Relaxed crystal structures

B2CS (I-42d), relaxed in HSE06:
{"group": "I-42d", "cell": {"a": 4.13, "c": 8.173}, "sites": [["B", "8d", 0.186, 0.25, 0.125], ["C", "4a", 0, 0, 0], ["S", "4b", 0, 0, 0.5]]}

NaB3CN2 (Cmcm), relaxed in HSE06:
{"group": "Cmcm", "cell": {"a": 7.721, "b": 4.457, "c": 9.184}, "sites": [["Na", "4a", 0, 0, 0], ["C", "4c", 0, 0.296, 0.25], ["B", "4c", 0, 0.6341, 0.25], ["B", "8g", 0.1703, 0.1298, 0.25], ["N", "8g", 0.1658, 0.7987, 0.25]]}

SrB5C2N2H3 (Cm), relaxed in HSE06:
{"group": "Cm", "cell": {"a": 8.978, "b": 5.168, "c": 5.304, "beta": 90.69}, "sites": [["Sr", "2a", 0.34, 0, 0.5], ["B", "2a", -0.0011, 0, 0.3709], ["B", "2a", 0.1559, 0, -0.0007], ["B", "2a", 0.655, 0, 0.9852], ["B", "4b", 0.4032, 0.25, -0.0033], ["C", "2a", -0.012, 0, 0.0576], ["C", "2a", 0.4861, 0, -0.0296], ["N", "4b", 0.2385, 0.2487, -0.0135], ["H", "2a", 0.8744, 0, 0.4725], ["H", "4b", 0.065, 0.1912, 0.4592]]}

BaB5C2N2H3 (Cm), relaxed in HSE06:
{"group": "Cm", "cell": {"a": 9.015, "b": 5.187, "c": 5.644, "beta": 90.2}, "sites": [["Ba", "2a", 0.338, 0, 0.5], ["B", "2a", 0.0005, 0, 0.3433], ["B", "2a", 0.1616, 0, -0.0026], ["B", "2a", 0.6603, 0, 0.983], ["B", "4b", 0.4082, 0.2489, -0.006], ["C", "2a", -0.0071, 0, 0.0497], ["C", "2a", 0.4918, 0, -0.0316], ["N", "4b", 0.2438, 0.2487, -0.0156], ["H", "2a", 0.8761, 0, 0.438], ["H", "4b", 0.0654, 0.1902, 0.4274]]}

LaB5C3NH3 (Cm), relaxed in HSE06:
{"group": "Cm", "cell": {"a": 9.14, "b": 5.278, "c": 4.948, "beta": 89.85}, "sites": [["La", "2a", 0.325, 0, 0.5], ["B", "2a", -0.0033, 0, 0.383], ["B", "2a", 0.1685, 0, -0.0034], ["B", "2a", 0.6691, 0, 0.9876], ["B", "4b", 0.4211, 0.2489, -0.0026], ["C", "2a", 0.003, 0, 0.0527], ["N", "2a", 0.5022, 0, -0.0099], ["C", "4b", 0.2534, 0.2468, -0.0192], ["H", "2a", 0.8711, 0, 0.4829], ["H", "4b", 0.0583, 0.187, 0.4912]]}

CaB5C2N2H3 (Cm), relaxed in HSE06:
{"group": "Cm", "cell": {"a": 8.958, "b": 5.159, "c": 5.062, "beta": 89.62}, "sites": [["Ca", "2a", 0.345, 0, 0.5], ["B", "2a", -0.0161, 0, 0.3799], ["B", "2a", 0.1442, 0, -0.0073], ["B", "2a", 0.6437, 0, 0.9787], ["B", "4b", 0.3913, 0.251, -0.009], ["C", "2a", -0.0241, 0, 0.0521], ["C", "2a", 0.4744, 0, -0.0334], ["N", "4b", 0.227, 0.2489, -0.0212], ["H", "2a", 0.8576, 0, 0.4851], ["H", "4b", 0.0504, 0.1908, 0.4708]]}

SrB7C2N4H3 (P1), relaxed in HSE06:
{"group": "P1", "cell": {"a": 4.452, "b": 7.653, "c": 5.495, "alpha": 97.24, "beta": 96.88, "gamma": 90.11}, "sites": [["Sr", "1a", 0.5998, 0.3112, 0.511], ["B", "1a", 0.067, 0.0672, 0.3708], ["B", "1a", 0.3443, -0.0022, 0.013], ["B", "1a", 0.8312, 0.1682, -0.0014], ["B", "1a", 0.8308, 0.8301, 0.0193], ["B", "1a", 0.8371, 0.5009, 0.9894], ["B", "1a", 0.3245, 0.3284, 0.9789], ["B", "1a", 0.3279, 0.67, 0.9954], ["C", "1a", 0.0116, 0.0069, 0.0643], ["C", "1a", 0.4964, 0.4969, 0.9847], ["N", "1a", 0.5006, 0.1653, 0.9936], ["N", "1a", 0.5017, 0.833, 1.0027], ["N", "1a", -0.0087, 0.3291, 0.9654], ["N", "1a", -0.0009, 0.667, 0.9981], ["H", "1a", 0.8592, 0.0259, 0.4809], ["H", "1a", 0.0865, 0.2331, 0.4154], ["H", "1a", 0.3016, 1.0146, 0.4745]]}

Na2B7C2N4H3 (Pm), relaxed in HSE06:
{"group": "Pm", "cell": {"a": 4.441, "b": 7.665, "c": 5.205, "beta": 92.72}, "sites": [["Na", "2c", 0.58, 0.2627, 0.5], ["B", "1a", 0.0013, 0, 0.3806], ["B", "1a", 0.3349, 0, 0.0067], ["B", "1b", 0.8277, 0.5, 0.959], ["B", "2c", 0.824, 0.1701, -0.0019], ["B", "2c", 0.3181, 0.3307, 0.9671], ["C", "1a", -0.003, 0, 0.0573], ["C", "1b", 0.4875, 0.5, 0.9453], ["N", "2c", 0.4931, 0.1667, 0.9873], ["N", "2c", -0.0116, 0.3321, 0.9689], ["H", "1a", 0.743, 0, 0.457], ["H", "2c", 0.1218, 0.1303, 0.4771]]}

BaB5C2N2H3 (Cm), relaxed in r2SCAN:
{"group": "Cm", "cell": {"a": 9.046, "b": 5.226, "c": 7.419, "beta": 131.6}, "sites": [["Ba", "2a", 0.585, 0, 0.5], ["B", "2a", 0.1546, 0, 0.326], ["B", "2a", 0.1357, 0, -0.0147], ["B", "2a", 0.636, 0, 0.9921], ["B", "4b", 0.3849, 0.2454, -0.0069], ["C", "2a", -0.0142, 0, 0.0226], ["C", "2a", 0.4669, 0, 0.9895], ["N", "4b", 0.2164, 0.2494, 0.985], ["H", "2a", 0.0775, 0, 0.4151], ["H", "4b", 0.2652, 0.1889, 0.4127]]}

BaB5C2N2H3 (Pc), relaxed in r2SCAN:
{"group": "Pc", "cell": {"a": 5.212, "b": 5.621, "c": 10.412, "beta": 120.05}, "sites": [["Ba", "2a", 0.676, 0.5107, 0.169], ["B", "2a", 0.0025, 0.3727, 0.0016], ["B", "2a", 0.3229, 0.0212, 0.0827], ["B", "2a", 0.3197, -0.0022, 0.3318], ["B", "2a", 0.8165, 0.9825, 0.3307], ["B", "2a", 0.8164, 0.0241, 0.0816], ["C", "2a", 0.9849, 0.0775, 0.998], ["C", "2a", 0.9826, 0.0047, 0.2478], ["N", "2a", 0.4873, 0.0002, 0.2481], ["N", "2a", 0.4875, 0.0081, 0.9994], ["H", "2a", 0.7545, 0.4696, 0.9392], ["H", "2a", 0.1326, 0.4577, 0.1285], ["H", "2a", 0.1318, 0.4558, 0.9389]]}

BaB5C2N2H3 (Cmc21), relaxed in HSE06:
{"group": "Cmc2_1", "cell": {"a": 5.218, "b": 11.143, "c": 9.018}, "sites": [["Ba", "4a", 0, 0.2422, 0.335], ["B", "4a", 0, 0.1691, -0.0063], ["B", "4a", 0, -0.0051, 0.1493], ["B", "4a", 0.5, -0.001, 0.1456], ["B", "8b", 0.2543, 0.0077, 0.894], ["C", "4a", 0, 0.0186, 0.98], ["C", "4a", 0.5, 0.0046, 0.9776], ["N", "8b", 0.2501, -0.0078, 0.2297], ["H", "4a", 0, 0.2189, 0.8709], ["H", "8b", 0.189, 0.2097, 0.0599]]}

SrB5C2N2H3 (Cmc21), relaxed in r2SCAN:
{"group": "Cmc2_1", "cell": {"a": 5.221, "b": 10.417, "c": 9}, "sites": [["Sr", "4a", 0, 0.245, 0.337], ["B", "4a", 0, 0.1829, 0.9974], ["B", "4a", 0, -0.0009, 0.1591], ["B", "4a", 0.5, 0.0079, 0.1556], ["B", "8b", 0.2544, 0.0076, 0.905], ["C", "4a", 0, 0.019, 0.9896], ["C", "4a", 0.5, 0.0139, 0.988], ["N", "8b", 0.2501, -0.0009, 0.2403], ["H", "4a", 0, 0.2316, 0.8715], ["H", "8b", 0.1892, 0.2276, 0.0621]]}

SrB5C2N2H3 (Cmc21), relaxed in HSE06:
{"group": "Cmc2_1", "cell": {"a": 5.21, "b": 10.473, "c": 8.98}, "sites": [["Sr", "4a", 0, 0.2447, 0.337], ["B", "4a", 0, 0.1819, 0.9956], ["B", "4a", 0, 0, 0.1566], ["B", "4a", 0.5, 0.0083, 0.1532], ["B", "8b", 0.2544, 0.0082, 0.9019], ["C", "4a", 0, 0.0197, 0.9869], ["C", "4a", 0.5, 0.0149, 0.9852], ["N", "8b", 0.2501, -0.0005, 0.2375], ["H", "4a", 0, 0.2313, 0.87], ["H", "8b", 0.1897, 0.226, 0.0608]]}

CaB5C2N2H3 (Cmc21), relaxed in r2SCAN:
{"group": "Cmc2_1", "cell": {"a": 5.212, "b": 9.996, "c": 8.943}, "sites": [["Ca", "4a", 0, 0.2333, 0.35], ["B", "4a", 0, 0.1953, 0.9809], ["B", "4a", 0, 0.0094, 0.1472], ["B", "4a", 0.5, 0.0214, 0.1437], ["B", "8b", 0.2553, 0.0115, 0.8919], ["C", "4a", 0, 0.0231, 0.9764], ["C", "4a", 0.5, 0.0303, 0.9747], ["N", "8b", 0.2501, 0.0107, 0.2285], ["H", "4a", 0, 0.2424, 0.8527], ["H", "8b", 0.1877, 0.2422, 0.0467]]}

SrCaB10C4N4H6 (Cm), relaxed in r2SCAN:
{"group": "Cm", "cell": {"a": 10.235, "b": 5.216, "c": 8.969, "beta": 93.64}, "sites": [["Ca", "2a", 0.2386, 0, 0.3407], ["Sr", "2a", 0.7553, 0, 0.8351], ["B", "2a", 0.189, 0, 1.0029], ["B", "2a", 0.8106, 0, 0.4789], ["B", "2a", 0.0052, 0, 0.1544], ["B", "2a", 0.9969, 0, 0.6533], ["B", "2a", 0.5145, 0, 0.152], ["B", "2a", 0.4848, 0, 0.6487], ["B", "4b", 0.0091, 0.2549, 0.9003], ["B", "4b", 0.9904, 0.2544, 0.3983], ["C", "2a", 0.0214, 0, 0.9853], ["C", "2a", 0.9784, 0, 0.4822], ["C", "2a", 0.5186, 0, 0.984], ["C", "2a", 0.4746, 0, 0.4798], ["N", "4b", 0.0075, 0.2495, 0.236], ["N", "4b", 0.9975, 0.2505, 0.7345], ["H", "2a", 0.2359, 0, 0.8786], ["H", "2a", 0.7608, 0, 0.3493], ["H", "4b", 0.2351, 0.1899, 0.0698], ["H", "4b", 0.7654, 0.1881, 0.5423]]}

SrB5C2N2H3 (Pc), relaxed in HSE06:
{"group": "Pc", "cell": {"a": 5.177, "b": 5.313, "c": 10.345, "beta": 120.06}, "sites": [["Sr", "2a", 0.682, 0.5071, 0.1705], ["B", "2a", -0.0023, 0.3949, 0.0001], ["B", "2a", 0.3099, 0.0207, 0.0782], ["B", "2a", 0.3077, -0.0048, 0.3275], ["B", "2a", 0.8039, 0.9792, 0.3268], ["B", "2a", 0.8039, 0.0236, 0.0766], ["C", "2a", 0.9731, 0.0829, 0.9939], ["C", "2a", 0.9695, 0.0014, 0.2431], ["N", "2a", 0.4748, -0.0028, 0.2436], ["N", "2a", 0.4749, 0.009, 0.9949], ["H", "2a", 0.7491, 0.5005, 0.9377], ["H", "2a", 0.131, 0.4812, 0.1289], ["H", "2a", 0.1304, 0.4814, 0.9378]]}

SrB5C2N2H3 (P1), relaxed in HSE06:
{"group": "P1", "cell": {"a": 4.492, "b": 5.159, "c": 5.275, "alpha": 88.42, "beta": 90.82, "gamma": 89.97}, "sites": [["Sr", "1a", 0.52, 0.39, 0.5], ["B", "1a", -0.1245, -0.0967, 0.3803], ["B", "1a", 0.2162, 0.9252, 0.0122], ["B", "1a", 0.2017, 0.433, 0.9919], ["B", "1a", 0.7134, 0.1822, 0.0074], ["B", "1a", 0.7035, 0.6766, 0.0058], ["C", "1a", -0.1208, -0.0764, 0.0644], ["C", "1a", 0.3772, 0.1839, 0.9913], ["N", "1a", -0.1293, 0.4339, 0.9892], ["N", "1a", 0.3754, 0.6745, 0.9964], ["H", "1a", 0.6186, 0.8907, 0.466], ["H", "1a", -0.0076, 0.0936, 0.4835], ["H", "1a", 0.0081, 0.7085, 0.4717]]}
